Relaxed structures: Si0.125Ge0.875/Ge on Si0.625Ge0.375(110)

Each layer is strained to the substrate's lattice, and an alloy is one quasirandom cell.

Bulk Si0.125Ge0.875, strained in its (110) plane (28 Ge and 4 Si atoms), relaxed in r2SCAN+rVV10:
32
Lattice="7.798 0 0 0 11.028 0 0 0 8.0213" pbc="T T T"
Si 0.007 0.037 1.029
Ge 3.894 0.017 1.003
Ge 1.947 4.117 1.006
Ge 5.851 4.119 1.006
Ge 0.005 5.531 1.003
Ge 3.894 5.527 1.006
Ge 1.92 9.665 1.008
Ge 5.88 9.669 1.008
Si 0.01 1.349 2.989
Ge 3.89 1.368 3.016
Ge 5.879 2.733 3.007
Ge 1.919 2.763 3.032
Ge 0.008 6.881 3.016
Ge 3.891 6.887 3.013
Ge 1.946 8.31 3.033
Ge 5.852 8.282 3.008
Ge 0.026 0.014 4.985
Si 1.941 4.115 5.009
Ge 5.856 4.11 5.009
Ge 0.025 5.502 5.014
Ge 3.873 5.495 5.01
Si 1.943 9.647 5.01
Ge 5.854 9.644 5.01
Ge 3.873 11.015 5.013
Ge 0.009 1.344 7.038
Ge 3.89 1.367 7.01
Ge 1.944 2.784 6.994
Ge 5.854 2.754 7.019
Ge 0.008 6.881 7.011
Ge 3.89 6.889 7.014
Ge 1.941 8.317 6.995
Ge 5.856 8.289 7.02

A superlattice of the two layers (120 Ge and 8 Si atoms), relaxed in r2SCAN:
128
Lattice="7.798 0 0 0 11.028 0 0 0 32.2249" pbc="T T T"
Si 0.004 0.039 1.039
Ge 3.896 0.016 0.997
Ge 1.946 4.115 1.008
Ge 5.853 4.117 1.008
Ge 0.003 5.529 0.994
Ge 3.896 5.521 1.005
Ge 1.917 9.668 1.011
Ge 5.882 9.671 1.011
Si 0.012 1.348 2.995
Ge 3.889 1.367 3.012
Ge 5.88 2.728 3.006
Ge 1.918 2.764 3.036
Ge 0.011 6.879 3.011
Ge 3.888 6.885 3.01
Ge 1.946 8.312 3.035
Ge 5.852 8.277 3.006
Ge 0.027 0.011 4.986
Si 1.941 4.114 5.011
Ge 5.857 4.109 5.006
Ge 0.027 5.501 5.01
Ge 3.873 5.493 5.007
Si 1.943 9.645 5.011
Ge 5.855 9.642 5.007
Ge 3.872 11.013 5.009
Ge 0.009 1.343 7.035
Ge 3.89 1.366 7.008
Ge 1.944 2.784 6.993
Ge 5.854 2.754 7.016
Ge 0.008 6.879 7.009
Ge 3.891 6.887 7.011
Ge 1.941 8.314 6.994
Ge 5.857 8.287 7.018
Si 0.007 0.034 9.041
Ge 3.893 0.015 9.024
Ge 1.947 4.115 9.026
Ge 5.851 4.118 9.027
Ge 0.006 5.53 9.025
Ge 3.894 5.526 9.025
Ge 1.919 9.662 9.027
Ge 5.88 9.667 9.027
Si 0.01 1.344 10.996
Ge 3.89 1.365 11.039
Ge 5.881 2.728 11.026
Ge 1.917 2.758 11.049
Ge 0.008 6.879 11.04
Ge 3.89 6.888 11.031
Ge 5.852 8.282 11.029
Ge 1.945 8.31 11.052
Ge 0.027 0.012 12.988
Si 1.942 4.112 13.023
Ge 5.855 4.108 13.027
Ge 0.026 5.498 13.038
Ge 3.872 5.487 13.019
Si 1.942 9.646 13.028
Ge 5.855 9.642 13.034
Ge 3.872 11.013 13.038
Ge 0.011 1.364 15.019
Ge 3.888 1.363 15.04
Ge 1.949 2.793 15.012
Ge 5.848 2.756 15.041
Ge 0.01 6.875 15.041
Ge 3.888 6.874 15.023
Ge 1.947 8.307 15.006
Ge 5.85 8.271 15.035
Ge 0.003 0.013 17.045
Ge 1.951 9.631 17.05
Ge 3.896 0.016 17.06
Ge 1.95 4.121 17.052
Ge 5.847 4.123 17.053
Ge 0.003 5.53 17.062
Ge 3.896 5.535 17.054
Ge 5.847 9.633 17.051
Ge 3.9 1.364 19.081
Ge 7.796 1.364 19.071
Ge 1.95 2.77 19.073
Ge 5.848 2.776 19.077
Ge 3.901 6.879 19.08
Ge 7.796 6.879 19.082
Ge 1.949 8.285 19.075
Ge 5.848 8.291 19.079
Ge 0 0.018 21.099
Ge 3.899 0.017 21.103
Ge 1.949 4.121 21.097
Ge 5.849 4.121 21.103
Ge 0 5.53 21.103
Ge 3.899 5.53 21.102
Ge 1.949 9.637 21.097
Ge 5.849 9.637 21.103
Ge 0 1.364 23.127
Ge 3.898 1.365 23.124
Ge 1.949 2.774 23.123
Ge 5.848 2.772 23.125
Ge 0 6.88 23.124
Ge 3.898 6.88 23.125
Ge 1.949 8.289 23.122
Ge 5.849 8.288 23.125
Ge 3.899 0.017 25.146
Ge 1.949 4.122 25.146
Ge 5.849 4.122 25.146
Ge 0 5.53 25.144
Ge 3.899 5.53 25.148
Ge 1.949 9.637 25.148
Ge 5.849 9.637 25.147
Ge 0 0.018 25.155
Ge 0 1.368 27.183
Ge 3.899 1.367 27.167
Ge 1.95 2.777 27.172
Ge 5.847 2.776 27.17
Ge 0 6.879 27.165
Ge 3.899 6.877 27.172
Ge 1.95 8.287 27.17
Ge 5.848 8.286 27.168
Ge 0 0.017 29.21
Ge 3.899 0.017 29.186
Ge 1.948 4.123 29.199
Ge 5.85 4.123 29.194
Ge 0 5.532 29.187
Ge 3.899 5.536 29.203
Ge 1.95 9.636 29.194
Ge 5.848 9.636 29.188
Ge 3.901 1.367 31.205
Ge 1.944 2.763 31.216
Ge 5.854 2.769 31.213
Ge 3.901 6.894 31.225
Ge 7.796 6.883 31.204
Ge 1.943 8.297 31.223
Ge 5.856 8.303 31.219
Ge 7.796 1.344 31.256
